Relaxed structures from a DFT study of the reaction Ge2H6(g) → GeH3* + GeH3* (dissociative adsorption; the two halves go to facing atoms of two dimer rows) at whichever two nearby dimer atoms give the lowest path (bare Ge and bare Ge) on clean Si(001)-2×1, with its top layer of Ge

They can include metastable forms and reference structures, such as a clean host or a free molecule. Learned potentials proposed many of the starting structures, and made any amorphous part.

A slab (Ge16H32Si96), relaxed in r2SCAN+rVV10 with the first 64 atoms held:
144
Lattice="15.3748 0 0 0 15.3748 0 0 0 27.5" pbc="T T F"
H 1.922 0.789 6
H 5.766 0.789 6
H 9.609 0.789 6
H 13.453 0.789 6
H 1.922 3.055 6
H 5.766 3.055 6
H 9.609 3.055 6
H 13.453 3.055 6
H 1.922 4.633 6
H 5.766 4.633 6
H 9.609 4.633 6
H 13.453 4.633 6
H 1.922 6.899 6
H 5.766 6.899 6
H 9.609 6.899 6
H 13.453 6.899 6
H 1.922 8.476 6
H 5.766 8.476 6
H 9.609 8.476 6
H 13.453 8.476 6
H 1.922 10.742 6
H 5.766 10.742 6
H 9.609 10.742 6
H 13.453 10.742 6
H 1.922 12.32 6
H 5.766 12.32 6
H 9.609 12.32 6
H 13.453 12.32 6
H 1.922 14.586 6
H 5.766 14.586 6
H 9.609 14.586 6
H 13.453 14.586 6
Si 1.922 1.922 6.968
Si 5.766 1.922 6.968
Si 9.609 1.922 6.968
Si 13.453 1.922 6.968
Si 1.922 5.766 6.968
Si 5.766 5.766 6.968
Si 9.609 5.766 6.968
Si 13.453 5.766 6.968
Si 1.922 9.609 6.968
Si 5.766 9.609 6.968
Si 9.609 9.609 6.968
Si 13.453 9.609 6.968
Si 1.922 13.453 6.968
Si 5.766 13.453 6.968
Si 9.609 13.453 6.968
Si 13.453 13.453 6.968
Si 0 1.922 8.327
Si 3.844 1.922 8.327
Si 7.687 1.922 8.327
Si 11.531 1.922 8.327
Si 0 5.766 8.327
Si 3.844 5.766 8.327
Si 7.687 5.766 8.327
Si 11.531 5.766 8.327
Si 0 9.609 8.327
Si 3.844 9.609 8.327
Si 7.687 9.609 8.327
Si 11.531 9.609 8.327
Si 0 13.453 8.327
Si 3.844 13.453 8.327
Si 7.687 13.453 8.327
Si 11.531 13.453 8.327
Si 3.895 0 9.684
Si 7.674 0 9.685
Si 11.583 0.001 9.684
Si 15.362 0 9.684
Si 3.857 3.845 9.682
Si 7.635 3.843 9.685
Si 11.543 3.844 9.684
Si 15.323 3.844 9.683
Si 3.895 7.688 9.684
Si 7.674 7.686 9.684
Si 11.583 7.687 9.684
Si 15.362 7.689 9.684
Si 3.859 11.531 9.683
Si 7.636 11.53 9.684
Si 11.544 11.532 9.683
Si 15.323 11.531 9.684
Si 1.946 0 10.964
Si 1.899 3.846 10.962
Si 9.585 3.841 10.963
Si 1.946 7.689 10.961
Si 9.633 7.685 10.963
Si 1.898 11.533 10.961
Si 9.586 11.526 10.961
Si 9.633 15.372 10.964
Si 5.791 0.001 11.12
Si 13.478 0.002 11.118
Si 5.739 3.843 11.119
Si 13.427 3.844 11.119
Si 5.791 7.687 11.119
Si 13.478 7.688 11.118
Si 5.741 11.531 11.12
Si 13.427 11.533 11.118
Si 1.92 1.924 12.296
Si 9.607 1.92 12.301
Si 1.922 5.767 12.298
Si 9.609 5.764 12.3
Si 1.92 9.611 12.298
Si 9.608 9.605 12.298
Si 9.608 13.447 12.296
Si 1.922 13.452 12.3
Si 5.763 1.923 12.515
Si 13.453 1.923 12.513
Si 5.763 5.766 12.515
Si 13.452 5.765 12.513
Si 5.766 9.609 12.514
Si 13.451 9.61 12.511
Si 5.767 13.453 12.514
Si 13.452 13.455 12.513
Si 3.767 1.793 13.791
Si 11.457 1.796 13.79
Si 0.073 2.051 13.789
Si 7.757 2.053 13.795
Si 0.074 5.636 13.788
Si 7.759 5.638 13.79
Si 3.768 5.895 13.793
Si 11.459 5.9 13.79
Si 3.77 9.479 13.789
Si 11.456 9.48 13.79
Si 0.07 9.737 13.788
Si 7.76 9.736 13.791
Si 0.072 13.323 13.792
Si 7.763 13.326 13.787
Si 3.772 13.582 13.791
Si 11.457 13.585 13.79
Ge 8.621 0.004 14.599
Ge 2.906 3.844 14.603
Ge 10.597 3.848 14.597
Ge 0.936 7.688 14.597
Ge 8.622 7.687 14.602
Ge 2.91 11.53 14.598
Ge 10.595 11.533 14.598
Ge 0.934 15.373 14.601
Ge 3.317 -0.001 15.404
Ge 11.001 0.003 15.401
Ge 0.523 3.844 15.401
Ge 8.214 3.848 15.405
Ge 3.314 7.689 15.404
Ge 11.006 7.689 15.408
Ge 0.525 11.527 15.405
Ge 8.213 11.533 15.401

A slab (Ge18H38Si96), relaxed in r2SCAN+rVV10 with the first 64 atoms held:
152
Lattice="15.3748 0 0 0 15.3748 0 0 0 27.5" pbc="T T F"
H 1.922 0.789 6
H 5.766 0.789 6
H 9.609 0.789 6
H 13.453 0.789 6
H 1.922 3.055 6
H 5.766 3.055 6
H 9.609 3.055 6
H 13.453 3.055 6
H 1.922 4.633 6
H 5.766 4.633 6
H 9.609 4.633 6
H 13.453 4.633 6
H 1.922 6.899 6
H 5.766 6.899 6
H 9.609 6.899 6
H 13.453 6.899 6
H 1.922 8.476 6
H 5.766 8.476 6
H 9.609 8.476 6
H 13.453 8.476 6
H 1.922 10.742 6
H 5.766 10.742 6
H 9.609 10.742 6
H 13.453 10.742 6
H 1.922 12.32 6
H 5.766 12.32 6
H 9.609 12.32 6
H 13.453 12.32 6
H 1.922 14.586 6
H 5.766 14.586 6
H 9.609 14.586 6
H 13.453 14.586 6
Si 1.922 1.922 6.968
Si 5.766 1.922 6.968
Si 9.609 1.922 6.968
Si 13.453 1.922 6.968
Si 1.922 5.766 6.968
Si 5.766 5.766 6.968
Si 9.609 5.766 6.968
Si 13.453 5.766 6.968
Si 1.922 9.609 6.968
Si 5.766 9.609 6.968
Si 9.609 9.609 6.968
Si 13.453 9.609 6.968
Si 1.922 13.453 6.968
Si 5.766 13.453 6.968
Si 9.609 13.453 6.968
Si 13.453 13.453 6.968
Si 0 1.922 8.327
Si 3.844 1.922 8.327
Si 7.687 1.922 8.327
Si 11.531 1.922 8.327
Si 0 5.766 8.327
Si 3.844 5.766 8.327
Si 7.687 5.766 8.327
Si 11.531 5.766 8.327
Si 0 9.609 8.327
Si 3.844 9.609 8.327
Si 7.687 9.609 8.327
Si 11.531 9.609 8.327
Si 0 13.453 8.327
Si 3.844 13.453 8.327
Si 7.687 13.453 8.327
Si 11.531 13.453 8.327
Si 3.894 -0.001 9.686
Si 7.677 0 9.685
Si 11.586 -0.001 9.688
Si 15.365 -0.001 9.689
Si 3.855 3.844 9.684
Si 7.638 3.845 9.687
Si 11.541 3.845 9.689
Si 15.32 3.845 9.688
Si 3.889 7.686 9.682
Si 7.675 7.686 9.68
Si 11.582 7.685 9.684
Si 15.352 7.684 9.679
Si 3.856 11.533 9.68
Si 7.643 11.533 9.682
Si 11.554 11.535 9.679
Si 15.323 11.533 9.685
Si 9.634 0.003 10.968
Si 1.897 3.84 10.967
Si 9.584 3.852 10.975
Si 1.932 7.676 10.953
Si 9.631 7.685 10.96
Si 1.9 11.532 10.96
Si 9.6 11.542 10.953
Si 1.948 15.366 10.975
Si 5.792 0.001 11.118
Si 5.739 3.842 11.118
Si 13.424 3.847 11.129
Si 5.789 7.681 11.108
Si 13.475 7.687 11.125
Si 5.742 11.538 11.107
Si 13.431 11.531 11.125
Si 13.482 15.372 11.128
Si 1.923 1.919 12.305
Si 9.609 1.924 12.306
Si 1.916 5.764 12.304
Si 9.597 5.776 12.317
Si 1.908 9.598 12.272
Si 9.622 9.619 12.272
Si 1.935 13.442 12.316
Si 9.616 13.453 12.304
Si 5.766 1.922 12.515
Si 13.453 1.922 12.522
Si 5.761 5.764 12.512
Si 13.44 5.771 12.53
Si 5.765 9.61 12.484
Si 13.452 9.609 12.523
Si 13.466 13.448 12.529
Si 5.77 13.453 12.513
Si 3.758 9.469 13.723
Si 7.773 9.751 13.722
Si 3.773 1.791 13.797
Si 11.455 1.802 13.8
Si 0.076 2.043 13.8
Si 7.758 2.053 13.797
Si 0.069 5.635 13.802
Si 7.746 5.645 13.8
Si 3.77 5.89 13.793
Si 11.44 5.915 13.814
Si 11.447 9.476 13.794
Si 0.084 9.741 13.794
Si 0.091 13.306 13.813
Si 7.762 13.328 13.794
Si 3.785 13.572 13.801
Si 11.463 13.586 13.802
Ge 8.621 0.004 14.608
Ge 2.91 3.84 14.611
Ge 10.585 3.854 14.607
Ge 0.94 7.688 14.6
Ge 10.596 11.532 14.602
Ge 0.948 15.366 14.607
Ge 8.544 7.714 14.656
Ge 2.982 11.506 14.656
Ge 11.003 0.006 15.412
Ge 0.527 3.839 15.412
Ge 8.203 3.849 15.406
Ge 3.333 7.712 15.367
Ge 10.97 7.707 15.44
Ge 0.556 11.513 15.438
Ge 8.201 11.506 15.368
Ge 3.331 15.37 15.406
H 7.094 8.306 16.235
H 4.447 10.895 16.238
Ge 6.529 8.659 17.645
Ge 5.018 10.546 17.645
H 5.73 11.796 18.148
H 5.821 7.408 18.152
H 7.733 8.97 18.528
H 3.818 10.235 18.535

A slab (Ge18H38Si96), relaxed in r2SCAN+rVV10 with the first 64 atoms held:
152
Lattice="15.3748 0 0 0 15.3748 0 0 0 27.5" pbc="T T F"
H 1.922 0.789 6
H 5.766 0.789 6
H 9.609 0.789 6
H 13.453 0.789 6
H 1.922 3.055 6
H 5.766 3.055 6
H 9.609 3.055 6
H 13.453 3.055 6
H 1.922 4.633 6
H 5.766 4.633 6
H 9.609 4.633 6
H 13.453 4.633 6
H 1.922 6.899 6
H 5.766 6.899 6
H 9.609 6.899 6
H 13.453 6.899 6
H 1.922 8.476 6
H 5.766 8.476 6
H 9.609 8.476 6
H 13.453 8.476 6
H 1.922 10.742 6
H 5.766 10.742 6
H 9.609 10.742 6
H 13.453 10.742 6
H 1.922 12.32 6
H 5.766 12.32 6
H 9.609 12.32 6
H 13.453 12.32 6
H 1.922 14.586 6
H 5.766 14.586 6
H 9.609 14.586 6
H 13.453 14.586 6
Si 1.922 1.922 6.968
Si 5.766 1.922 6.968
Si 9.609 1.922 6.968
Si 13.453 1.922 6.968
Si 1.922 5.766 6.968
Si 5.766 5.766 6.968
Si 9.609 5.766 6.968
Si 13.453 5.766 6.968
Si 1.922 9.609 6.968
Si 5.766 9.609 6.968
Si 9.609 9.609 6.968
Si 13.453 9.609 6.968
Si 1.922 13.453 6.968
Si 5.766 13.453 6.968
Si 9.609 13.453 6.968
Si 13.453 13.453 6.968
Si 0 1.922 8.327
Si 3.844 1.922 8.327
Si 7.687 1.922 8.327
Si 11.531 1.922 8.327
Si 0 5.766 8.327
Si 3.844 5.766 8.327
Si 7.687 5.766 8.327
Si 11.531 5.766 8.327
Si 0 9.609 8.327
Si 3.844 9.609 8.327
Si 7.687 9.609 8.327
Si 11.531 9.609 8.327
Si 0 13.453 8.327
Si 3.844 13.453 8.327
Si 7.687 13.453 8.327
Si 11.531 13.453 8.327
Si 3.897 0 9.685
Si 7.675 0 9.684
Si 11.582 0 9.685
Si 15.362 0 9.685
Si 3.859 3.844 9.685
Si 7.638 3.844 9.685
Si 11.544 3.841 9.68
Si 15.322 3.843 9.682
Si 3.895 7.687 9.685
Si 7.673 7.687 9.683
Si 11.58 7.687 9.683
Si 15.36 7.688 9.682
Si 3.859 11.531 9.685
Si 7.638 11.531 9.686
Si 11.543 11.533 9.681
Si 15.323 11.532 9.683
Si 1.947 0.001 10.965
Si 9.632 -0.001 10.967
Si 1.897 3.844 10.96
Si 9.59 3.842 10.963
Si 1.942 7.69 10.961
Si 9.631 7.688 10.962
Si 1.898 11.532 10.962
Si 9.589 11.529 10.965
Si 5.793 0.001 11.122
Si 13.478 -0.001 11.12
Si 5.743 3.845 11.122
Si 13.426 3.84 11.114
Si 5.79 7.688 11.121
Si 13.476 7.688 11.115
Si 5.743 11.529 11.123
Si 13.426 11.533 11.115
Si 1.922 1.925 12.301
Si 9.609 1.922 12.303
Si 1.912 5.767 12.293
Si 9.604 5.763 12.292
Si 1.917 9.61 12.3
Si 9.603 9.609 12.297
Si 1.921 13.453 12.3
Si 9.608 13.451 12.303
Si 5.768 1.923 12.518
Si 13.451 1.921 12.514
Si 5.769 5.767 12.52
Si 13.443 5.762 12.505
Si 5.772 9.607 12.522
Si 13.442 9.612 12.507
Si 5.768 13.452 12.518
Si 13.449 13.452 12.516
Si 3.772 1.797 13.794
Si 11.458 1.793 13.795
Si 7.762 2.049 13.8
Si 0.072 2.05 13.792
Si 0.06 5.626 13.784
Si 7.776 5.642 13.779
Si 3.761 5.896 13.777
Si 11.453 5.903 13.784
Si 3.769 9.488 13.791
Si 11.452 9.473 13.787
Si 0.061 9.744 13.785
Si 7.777 9.727 13.788
Si 0.071 13.323 13.791
Si 7.761 13.321 13.799
Si 3.771 13.585 13.793
Si 11.455 13.579 13.797
Ge 0.933 -0.001 14.601
Ge 2.908 3.848 14.605
Ge 10.602 3.849 14.593
Ge 0.896 7.685 14.586
Ge 2.906 11.537 14.604
Ge 10.592 11.524 14.599
Ge 8.625 15.372 14.608
Ge 8.581 7.682 14.717
Ge 3.316 0.003 15.404
Ge 11.008 0 15.408
Ge 0.52 3.843 15.407
Ge 8.224 3.855 15.392
Ge 3.274 7.685 15.372
Ge 11.037 7.686 15.419
Ge 0.521 11.53 15.405
Ge 8.212 11.519 15.4
H 5.201 5.101 16.432
H 7.932 7.504 16.485
H 5.929 8.922 16.775
Ge 6.708 7.808 17.456
Ge 5.529 5.736 17.777
H 4.247 6.038 18.543
H 6.42 4.807 18.59
H 7.403 8.334 18.709

A slab (Ge18H38Si96), relaxed in r2SCAN+rVV10 with the first 64 atoms held:
152
Lattice="15.3748 0 0 0 15.3748 0 0 0 27.5" pbc="T T F"
H 1.922 0.789 6
H 5.766 0.789 6
H 9.609 0.789 6
H 13.453 0.789 6
H 1.922 3.055 6
H 5.766 3.055 6
H 9.609 3.055 6
H 13.453 3.055 6
H 1.922 4.633 6
H 5.766 4.633 6
H 9.609 4.633 6
H 13.453 4.633 6
H 1.922 6.899 6
H 5.766 6.899 6
H 9.609 6.899 6
H 13.453 6.899 6
H 1.922 8.476 6
H 5.766 8.476 6
H 9.609 8.476 6
H 13.453 8.476 6
H 1.922 10.742 6
H 5.766 10.742 6
H 9.609 10.742 6
H 13.453 10.742 6
H 1.922 12.32 6
H 5.766 12.32 6
H 9.609 12.32 6
H 13.453 12.32 6
H 1.922 14.586 6
H 5.766 14.586 6
H 9.609 14.586 6
H 13.453 14.586 6
Si 1.922 1.922 6.968
Si 5.766 1.922 6.968
Si 9.609 1.922 6.968
Si 13.453 1.922 6.968
Si 1.922 5.766 6.968
Si 5.766 5.766 6.968
Si 9.609 5.766 6.968
Si 13.453 5.766 6.968
Si 1.922 9.609 6.968
Si 5.766 9.609 6.968
Si 9.609 9.609 6.968
Si 13.453 9.609 6.968
Si 1.922 13.453 6.968
Si 5.766 13.453 6.968
Si 9.609 13.453 6.968
Si 13.453 13.453 6.968
Si 0 1.922 8.327
Si 3.844 1.922 8.327
Si 7.687 1.922 8.327
Si 11.531 1.922 8.327
Si 0 5.766 8.327
Si 3.844 5.766 8.327
Si 7.687 5.766 8.327
Si 11.531 5.766 8.327
Si 0 9.609 8.327
Si 3.844 9.609 8.327
Si 7.687 9.609 8.327
Si 11.531 9.609 8.327
Si 0 13.453 8.327
Si 3.844 13.453 8.327
Si 7.687 13.453 8.327
Si 11.531 13.453 8.327
Si 3.894 0 9.683
Si 7.674 0 9.684
Si 11.581 0 9.685
Si 15.359 0 9.684
Si 3.858 3.844 9.684
Si 7.64 3.844 9.686
Si 11.547 3.842 9.681
Si 15.324 3.844 9.685
Si 3.895 7.687 9.684
Si 7.675 7.687 9.683
Si 11.582 7.687 9.684
Si 15.361 7.687 9.685
Si 3.857 11.531 9.684
Si 7.638 11.531 9.685
Si 11.545 11.533 9.682
Si 15.323 11.531 9.685
Si 1.944 0 10.963
Si 1.9 3.845 10.964
Si 9.594 3.841 10.962
Si 1.945 7.687 10.963
Si 9.632 7.685 10.963
Si 1.898 11.531 10.964
Si 9.59 11.53 10.963
Si 9.631 15.372 10.966
Si 5.79 -0.001 11.117
Si 13.476 0 11.121
Si 5.742 3.845 11.119
Si 13.428 3.845 11.12
Si 5.79 7.687 11.118
Si 13.476 7.688 11.12
Si 5.741 11.531 11.118
Si 13.427 11.532 11.12
Si 1.92 1.922 12.299
Si 9.609 1.921 12.3
Si 1.923 5.767 12.303
Si 9.609 5.759 12.293
Si 1.92 9.609 12.3
Si 9.605 9.61 12.294
Si 1.921 13.454 12.3
Si 9.607 13.451 12.303
Si 5.762 1.921 12.511
Si 13.45 1.922 12.516
Si 5.769 5.766 12.516
Si 13.446 5.767 12.517
Si 5.767 9.609 12.513
Si 13.445 9.611 12.515
Si 5.765 13.453 12.515
Si 13.448 13.453 12.518
Si 3.769 1.795 13.791
Si 11.454 1.797 13.796
Si 0.071 2.049 13.792
Si 7.756 2.043 13.786
Si 0.07 5.637 13.792
Si 7.777 5.642 13.77
Si 3.774 5.897 13.795
Si 11.45 5.907 13.797
Si 3.772 9.484 13.79
Si 11.448 9.48 13.791
Si 0.069 9.738 13.79
Si 7.77 9.739 13.773
Si 0.072 13.323 13.792
Si 7.757 13.32 13.797
Si 3.77 13.585 13.791
Si 11.453 13.582 13.799
Ge 0.934 -0.001 14.603
Ge 2.909 3.846 14.604
Ge 10.595 3.851 14.6
Ge 0.93 7.688 14.602
Ge 2.911 11.534 14.602
Ge 10.583 11.53 14.602
Ge 8.62 15.372 14.605
Ge 8.56 7.691 14.706
Ge 3.317 0.002 15.406
Ge 11.001 0.004 15.408
Ge 0.525 3.844 15.404
Ge 8.21 3.842 15.377
Ge 3.314 7.693 15.402
Ge 11.005 7.698 15.421
Ge 0.529 11.53 15.403
Ge 8.2 11.519 15.398
H 7.712 7.834 16.39
H 5.99 6.134 16.867
Ge 7.045 6.981 17.561
H 9.977 5.594 17.703
H 6.388 8.073 18.399
Ge 8.816 5.785 18.665
H 8.276 4.44 19.127
H 9.268 6.61 19.864

A slab (Ge18H40Si96), relaxed in r2SCAN+rVV10 with the first 64 atoms held:
154
Lattice="15.3748 0 0 0 15.3748 0 0 0 27.5" pbc="T T F"
H 1.922 0.789 6
H 5.766 0.789 6
H 9.609 0.789 6
H 13.453 0.789 6
H 1.922 3.055 6
H 5.766 3.055 6
H 9.609 3.055 6
H 13.453 3.055 6
H 1.922 4.633 6
H 5.766 4.633 6
H 9.609 4.633 6
H 13.453 4.633 6
H 1.922 6.899 6
H 5.766 6.899 6
H 9.609 6.899 6
H 13.453 6.899 6
H 1.922 8.476 6
H 5.766 8.476 6
H 9.609 8.476 6
H 13.453 8.476 6
H 1.922 10.742 6
H 5.766 10.742 6
H 9.609 10.742 6
H 13.453 10.742 6
H 1.922 12.32 6
H 5.766 12.32 6
H 9.609 12.32 6
H 13.453 12.32 6
H 1.922 14.586 6
H 5.766 14.586 6
H 9.609 14.586 6
H 13.453 14.586 6
Si 1.922 1.922 6.968
Si 5.766 1.922 6.968
Si 9.609 1.922 6.968
Si 13.453 1.922 6.968
Si 1.922 5.766 6.968
Si 5.766 5.766 6.968
Si 9.609 5.766 6.968
Si 13.453 5.766 6.968
Si 1.922 9.609 6.968
Si 5.766 9.609 6.968
Si 9.609 9.609 6.968
Si 13.453 9.609 6.968
Si 1.922 13.453 6.968
Si 5.766 13.453 6.968
Si 9.609 13.453 6.968
Si 13.453 13.453 6.968
Si 0 1.922 8.327
Si 3.844 1.922 8.327
Si 7.687 1.922 8.327
Si 11.531 1.922 8.327
Si 0 5.766 8.327
Si 3.844 5.766 8.327
Si 7.687 5.766 8.327
Si 11.531 5.766 8.327
Si 0 9.609 8.327
Si 3.844 9.609 8.327
Si 7.687 9.609 8.327
Si 11.531 9.609 8.327
Si 0 13.453 8.327
Si 3.844 13.453 8.327
Si 7.687 13.453 8.327
Si 11.531 13.453 8.327
Si 3.893 -0.001 9.687
Si 7.674 0 9.69
Si 11.58 0 9.687
Si 15.362 0 9.689
Si 3.865 3.842 9.682
Si 7.641 3.842 9.685
Si 11.551 3.84 9.678
Si 15.335 3.842 9.683
Si 3.889 7.688 9.685
Si 7.663 7.687 9.683
Si 11.574 7.688 9.683
Si 15.354 7.686 9.682
Si 3.863 11.533 9.683
Si 7.64 11.533 9.685
Si 11.543 11.533 9.681
Si 15.327 11.536 9.679
Si 1.946 0.002 10.973
Si 1.913 3.846 10.965
Si 9.597 3.837 10.957
Si 1.937 7.687 10.96
Si 9.621 7.689 10.958
Si 1.903 11.538 10.955
Si 9.588 11.528 10.966
Si 9.634 15.371 10.973
Si 5.786 -0.001 11.127
Si 13.473 0 11.125
Si 5.745 3.846 11.123
Si 13.435 3.836 11.108
Si 5.78 7.689 11.126
Si 13.467 7.687 11.117
Si 5.746 11.53 11.124
Si 13.43 11.539 11.108
Si 1.917 1.927 12.307
Si 9.603 1.923 12.307
Si 1.897 5.764 12.29
Si 9.579 5.758 12.27
Si 1.875 9.62 12.27
Si 9.562 9.608 12.29
Si 9.601 13.447 12.31
Si 1.912 13.451 12.308
Si 5.758 1.925 12.521
Si 13.448 1.924 12.519
Si 5.792 5.765 12.525
Si 13.481 5.752 12.5
Si 5.789 9.612 12.527
Si 13.473 9.622 12.498
Si 5.758 13.45 12.525
Si 13.444 13.451 12.518
Si 11.456 5.79 13.722
Si 3.743 9.582 13.725
Si 11.451 9.587 13.725
Si 3.763 1.795 13.806
Si 11.454 1.788 13.804
Si 0.067 2.049 13.799
Si 7.753 2.045 13.799
Si 0.095 5.67 13.787
Si 7.8 5.679 13.79
Si 3.767 5.811 13.767
Si 0.087 9.702 13.784
Si 7.783 9.685 13.825
Si 0.061 13.323 13.801
Si 7.753 13.32 13.806
Si 3.761 13.591 13.807
Si 11.451 13.587 13.806
Ge 2.843 3.809 14.64
Ge 10.53 3.802 14.626
Ge 2.835 11.576 14.63
Ge 10.53 11.574 14.634
Ge 0.924 15.372 14.606
Ge 8.616 15.371 14.609
Ge 0.574 7.687 14.96
Ge 3.064 7.708 15.049
Ge 8.304 7.67 15.02
Ge 10.794 7.688 15.006
Ge 3.307 0.005 15.413
Ge 11 0.001 15.412
Ge 0.464 3.858 15.404
Ge 8.154 3.856 15.398
Ge 0.456 11.512 15.402
Ge 8.156 11.517 15.417
H 0.08 7.69 16.418
H 11.397 7.687 16.418
Ge 7.798 7.424 17.377
Ge 3.728 8.013 17.352
H 4.996 8.856 17.437
H 6.543 6.582 17.58
H 8.972 6.698 18.031
H 2.589 8.782 18.019
H 3.934 6.689 18.078
H 7.616 8.777 18.057

A slab (Ge18H38Si96), relaxed in r2SCAN+rVV10 with the first 64 atoms held:
152
Lattice="15.3748 0 0 0 15.3748 0 0 0 27.5" pbc="T T F"
H 1.922 0.789 6
H 5.766 0.789 6
H 9.609 0.789 6
H 13.453 0.789 6
H 1.922 3.055 6
H 5.766 3.055 6
H 9.609 3.055 6
H 13.453 3.055 6
H 1.922 4.633 6
H 5.766 4.633 6
H 9.609 4.633 6
H 13.453 4.633 6
H 1.922 6.899 6
H 5.766 6.899 6
H 9.609 6.899 6
H 13.453 6.899 6
H 1.922 8.476 6
H 5.766 8.476 6
H 9.609 8.476 6
H 13.453 8.476 6
H 1.922 10.742 6
H 5.766 10.742 6
H 9.609 10.742 6
H 13.453 10.742 6
H 1.922 12.32 6
H 5.766 12.32 6
H 9.609 12.32 6
H 13.453 12.32 6
H 1.922 14.586 6
H 5.766 14.586 6
H 9.609 14.586 6
H 13.453 14.586 6
Si 1.922 1.922 6.968
Si 5.766 1.922 6.968
Si 9.609 1.922 6.968
Si 13.453 1.922 6.968
Si 1.922 5.766 6.968
Si 5.766 5.766 6.968
Si 9.609 5.766 6.968
Si 13.453 5.766 6.968
Si 1.922 9.609 6.968
Si 5.766 9.609 6.968
Si 9.609 9.609 6.968
Si 13.453 9.609 6.968
Si 1.922 13.453 6.968
Si 5.766 13.453 6.968
Si 9.609 13.453 6.968
Si 13.453 13.453 6.968
Si 0 1.922 8.327
Si 3.844 1.922 8.327
Si 7.687 1.922 8.327
Si 11.531 1.922 8.327
Si 0 5.766 8.327
Si 3.844 5.766 8.327
Si 7.687 5.766 8.327
Si 11.531 5.766 8.327
Si 0 9.609 8.327
Si 3.844 9.609 8.327
Si 7.687 9.609 8.327
Si 11.531 9.609 8.327
Si 0 13.453 8.327
Si 3.844 13.453 8.327
Si 7.687 13.453 8.327
Si 11.531 13.453 8.327
Si 3.894 0 9.685
Si 7.673 0 9.688
Si 11.58 -0.001 9.685
Si 15.362 0 9.688
Si 3.863 3.842 9.682
Si 7.642 3.843 9.684
Si 11.548 3.84 9.678
Si 15.337 3.842 9.684
Si 3.888 7.688 9.688
Si 7.667 7.687 9.685
Si 11.572 7.688 9.685
Si 15.355 7.686 9.682
Si 3.862 11.533 9.682
Si 7.641 11.533 9.684
Si 11.54 11.532 9.682
Si 15.328 11.536 9.679
Si 1.947 0.003 10.97
Si 1.913 3.848 10.97
Si 9.596 3.839 10.961
Si 1.935 7.688 10.966
Si 9.622 7.687 10.967
Si 1.903 11.54 10.957
Si 9.587 11.523 10.971
Si 9.632 15.371 10.969
Si 5.786 0 11.125
Si 13.473 0 11.122
Si 5.745 3.843 11.118
Si 13.435 3.833 11.104
Si 5.781 7.688 11.127
Si 13.468 7.688 11.116
Si 5.746 11.533 11.118
Si 13.43 11.542 11.105
Si 1.918 1.926 12.305
Si 9.604 1.92 12.304
Si 1.901 5.77 12.302
Si 9.576 5.76 12.285
Si 1.876 9.619 12.276
Si 9.555 9.602 12.306
Si 9.601 13.447 12.307
Si 1.915 13.454 12.306
Si 5.76 1.924 12.519
Si 13.447 1.922 12.516
Si 5.791 5.759 12.521
Si 13.483 5.75 12.493
Si 5.788 9.617 12.52
Si 13.475 9.625 12.492
Si 5.76 13.451 12.521
Si 13.445 13.453 12.517
Si 11.472 5.787 13.729
Si 3.75 9.581 13.721
Si 11.465 9.595 13.73
Si 3.765 1.79 13.803
Si 11.453 1.787 13.799
Si 0.067 2.045 13.794
Si 7.755 2.047 13.797
Si 0.085 5.655 13.787
Si 7.79 5.669 13.794
Si 3.776 5.806 13.772
Si 0.077 9.719 13.784
Si 7.768 9.692 13.832
Si 0.063 13.326 13.797
Si 7.752 13.32 13.802
Si 3.765 13.591 13.803
Si 11.45 13.592 13.801
Ge 2.847 3.803 14.636
Ge 10.541 3.804 14.628
Ge 2.844 11.575 14.624
Ge 10.535 11.578 14.633
Ge 0.926 15.372 14.604
Ge 8.616 15.372 14.604
Ge 0.57 7.688 14.934
Ge 3.065 7.707 15.043
Ge 8.265 7.668 15.02
Ge 10.774 7.691 14.98
Ge 3.309 0.002 15.413
Ge 10.999 0.003 15.41
Ge 0.468 3.848 15.4
Ge 8.162 3.851 15.401
Ge 0.467 11.523 15.401
Ge 8.158 11.524 15.419
Ge 3.776 8.096 17.318
H 5.093 8.866 17.322
Ge 7.817 7.401 17.389
H 6.559 6.569 17.615
H 2.7 8.98 17.945
H 9.002 6.656 17.998
H 3.918 6.815 18.132
H 7.668 8.747 18.089
